Relaxed surfaces of LaMg2Cu9 (P63/mmc)

Miller indices refer to the conventional cell with roughly a = 5.0 Å, c = 16.0 Å. A slab's termination, or an adsorbate's site, needn't be the most stable one. Unless it was free, the lattice is the bulk crystal's, which may come from another functional.

A (10-10) slab (54 Cu, 6 La and 12 Mg atoms), relaxed in r2SCAN:
72
Lattice="5.0385 0 0 0 16.0765 0 0 0 27.2947" pbc="T T F"
La 0 12.057 7.702
Cu 0 4.019 7.937
Cu 2.519 9.982 7.93
Cu 2.519 14.133 7.93
Mg 0 8.463 7.989
Mg 0 15.652 7.989
Cu 1.215 1.963 8.664
Cu 3.823 1.963 8.664
Cu 1.215 6.075 8.664
Cu 3.823 6.075 8.664
Cu 2.519 4.019 8.867
Cu 2.519 12.057 9.209
Cu 2.519 0.023 9.353
Cu 2.519 8.015 9.353
Cu 1.238 10.006 10.02
Cu 3.8 10.006 10.02
Cu 1.238 14.109 10.02
Cu 3.8 14.109 10.02
Cu 0 12.057 10.624
La 0 4.019 10.705
Mg 0 0.505 10.809
Cu 2.519 2.022 10.77
Cu 2.519 6.016 10.77
Mg 0 7.533 10.809
La 2.519 12.057 12.139
Mg 2.519 8.53 12.199
Cu 0 10.011 12.181
Cu 0 14.104 12.181
Mg 2.519 15.584 12.199
Cu 2.519 4.019 12.283
Cu 1.268 1.965 12.925
Cu 3.771 1.965 12.925
Cu 1.268 6.073 12.925
Cu 3.771 6.073 12.925
Cu 0 0 13.647
Cu 0 4.019 13.647
Cu 0 8.038 13.647
Cu 0 12.057 13.647
Cu 1.268 10.004 14.369
Cu 3.771 10.004 14.369
Cu 1.268 14.111 14.369
Cu 3.771 14.111 14.369
Cu 2.519 12.057 15.012
Mg 2.519 0.492 15.096
Cu 0 1.972 15.113
Cu 0 6.066 15.113
Mg 2.519 7.546 15.096
La 2.519 4.019 15.156
Mg 0 8.543 16.486
Cu 2.519 10.06 16.524
Cu 2.519 14.054 16.524
Mg 0 15.572 16.486
La 0 12.057 16.59
Cu 0 4.019 16.671
Cu 1.238 1.968 17.275
Cu 3.8 1.968 17.275
Cu 1.238 6.07 17.275
Cu 3.8 6.07 17.275
Cu 2.519 8.062 17.942
Cu 2.519 16.053 17.942
Cu 2.519 4.019 18.086
Cu 2.519 12.057 18.427
Cu 1.215 10.001 18.631
Cu 3.823 10.001 18.631
Cu 1.215 14.114 18.631
Cu 3.823 14.114 18.631
Mg 0 0.425 19.306
Mg 0 7.614 19.306
Cu 2.519 1.944 19.364
Cu 2.519 6.095 19.364
Cu 0 12.057 19.358
La 0 4.019 19.593

A (10-11) slab (54 Cu, 6 La and 12 Mg atoms), relaxed in r2SCAN with the first 26 atoms held:
72
Lattice="5.0385 0 0 2.5193 16.6582 0 0 0 27.9508" pbc="T T F"
Cu 2.519 8.89 11.709
Mg 2.519 15.596 12.031
La 5.039 10.874 12.257
Cu 2.519 0.366 12.429
Cu 2.519 6.615 12.608
Cu 2.519 12.863 12.787
La 5.039 2.355 12.959
Mg 5.039 14.292 13.184
Cu 2.519 4.339 13.507
Cu 2.519 10.493 13.661
Cu 3.787 8.315 13.828
Cu 6.29 8.315 13.828
Mg 5.039 5.772 13.886
Cu 2.519 1.974 14.362
Cu 3.787 16.456 14.521
Cu 6.29 16.456 14.521
Cu 2.519 14.372 14.713
Cu 3.787 12.288 14.906
Cu 6.29 12.288 14.906
Cu 5.039 10.112 15.064
Mg 2.519 6.314 15.54
Cu 1.268 3.771 15.599
Cu 3.771 3.771 15.599
Cu 5.039 1.593 15.766
Cu 5.039 7.747 15.92
Mg 5.039 14.453 16.242
Mg 2.519 0.014 7.997
La 2.519 12.055 8.068
Cu 5.039 1.377 8.327
Cu 5.039 13.969 8.633
La 2.519 3.548 8.663
Cu 5.039 7.682 8.733
Mg 2.519 15.376 9.053
Cu 5.039 5.437 9.352
Cu 5.039 11.618 9.429
Mg 2.519 6.991 9.629
Cu 3.78 9.506 9.635
Cu 6.297 9.506 9.635
Cu 5.039 3.109 10.11
Cu 1.266 0.947 10.339
Cu 3.773 0.947 10.339
Cu 5.039 15.494 10.555
Cu 3.758 13.412 10.687
Cu 6.319 13.412 10.687
Cu 2.519 11.274 10.812
Cu 1.269 4.899 11.376
Cu 3.769 4.899 11.376
Mg 5.039 7.449 11.381
Cu 2.519 2.757 11.481
La 2.519 9.71 16.52
Cu 2.519 15.906 16.654
Cu 5.039 5.472 16.755
Cu 5.039 11.658 16.963
La 2.519 1.181 17.211
Mg 2.519 13.154 17.49
Cu 5.039 3.188 17.695
Mg 2.519 4.571 18.01
Cu 1.261 7.145 18.01
Cu 3.778 7.145 18.01
Cu 5.039 9.222 18.237
Cu 5.039 13.257 18.716
Cu 3.807 15.35 18.673
Cu 6.27 15.35 18.673
Cu 5.039 0.757 18.941
Cu 3.733 11.134 18.973
Cu 6.344 11.134 18.973
Cu 2.519 8.933 19.245
Mg 5.039 5.236 19.63
Cu 1.302 2.702 19.67
Cu 3.736 2.702 19.67
Cu 2.519 0.523 19.897
Cu 2.519 6.41 19.891

A (0001) slab (18 Cu, 2 La and 4 Mg atoms), relaxed in r2SCAN with the first 9 atoms held:
24
Lattice="5.0385 0 0 -2.5193 4.3635 0 0 0 30.2338" pbc="T T F"
Cu 0 0 12.317
Cu 2.519 1.454 12.317
La 0 2.909 12.317
Cu 1.268 0.732 14.375
Cu 3.771 0.732 14.375
Cu 2.519 2.9 14.375
Mg 0 2.909 15.858
Cu 0 0 16.336
Mg 2.519 1.454 16.814
Mg 2.519 1.454 7.925
Cu 0 0 8.317
Mg 0 2.909 8.826
Cu 1.269 0.732 10.26
Cu 3.77 0.732 10.26
Cu 2.519 2.899 10.26
Cu 0 1.466 18.293
Cu -1.25 3.631 18.293
Cu 1.25 3.631 18.293
Cu 0 0 20.339
Cu 0 2.909 20.335
La 2.519 1.454 20.372
Cu 0 1.455 22.329
Cu -1.259 3.636 22.329
Cu 1.259 3.636 22.329

A (10-12) slab (54 Cu, 6 La and 12 Mg atoms), relaxed in r2SCAN:
72
Lattice="5.0385 0 0 0 18.2925 0 0 0 27.1447" pbc="T T F"
Cu 0 3.487 7.877
Cu 0 1.04 8.275
Cu 1.303 5.541 8.337
Cu 3.736 5.541 8.337
Mg 0 16.474 8.471
Mg 2.519 7.981 8.762
La 2.519 2.677 8.954
Cu 0 12.017 9.102
Cu 0 9.504 9.386
Cu 1.238 14.168 9.52
Cu 3.801 14.168 9.52
Cu 0 7.046 9.756
Cu 2.519 16.164 9.794
Cu 1.251 18.225 10.096
Cu 3.787 18.225 10.096
Cu 0 4.585 10.166
La 2.519 11.326 10.182
Cu 0 2.098 10.47
Mg 2.519 5.83 10.827
Cu 1.283 8.439 11.273
Cu 3.755 8.439 11.273
Cu 0 13.101 11.351
Mg 0 15.945 11.385
Cu 2.519 1.447 11.632
Cu 0 10.61 11.579
Cu 1.262 3.571 12.015
Cu 3.777 3.571 12.015
Cu 2.519 17.232 12.028
Mg 2.519 14.375 12.064
Mg 0 6.106 12.536
Cu 2.519 9.951 12.816
La 0 0.742 13.017
Cu 2.519 7.423 13.191
Cu 1.28 12.065 13.212
Cu 3.759 12.065 13.212
Cu 2.519 4.983 13.572
Cu 0 14.129 13.572
Cu 1.28 16.194 13.932
Cu 3.759 16.194 13.932
Cu 2.519 2.543 13.954
La 0 9.224 14.127
Cu 2.519 0.015 14.328
Mg 0 3.859 14.608
Cu 1.262 6.394 15.129
Cu 3.777 6.394 15.129
Cu 2.519 11.026 15.117
Mg 2.519 13.883 15.081
Cu 2.519 8.518 15.513
Cu 0 17.648 15.566
Mg 0 12.313 15.76
Cu 0 15.158 15.794
Cu 1.283 1.526 15.872
Cu 3.755 1.526 15.872
Mg 2.519 4.136 16.318
Cu 0 7.867 16.675
Cu 0 5.38 16.978
Cu 1.251 10.033 17.049
Cu 3.787 10.033 17.049
La 2.519 16.932 16.963
Cu 0 2.92 17.388
Cu 2.519 12.094 17.351
Cu 1.238 14.09 17.625
Cu 3.801 14.09 17.625
Cu 0 0.462 17.759
Cu 0 16.241 18.043
La 2.519 7.289 18.191
Mg 2.519 1.984 18.383
Mg 0 11.784 18.674
Cu 1.303 4.425 18.807
Cu 3.736 4.425 18.807
Cu 0 8.926 18.87
Cu 0 6.478 19.268
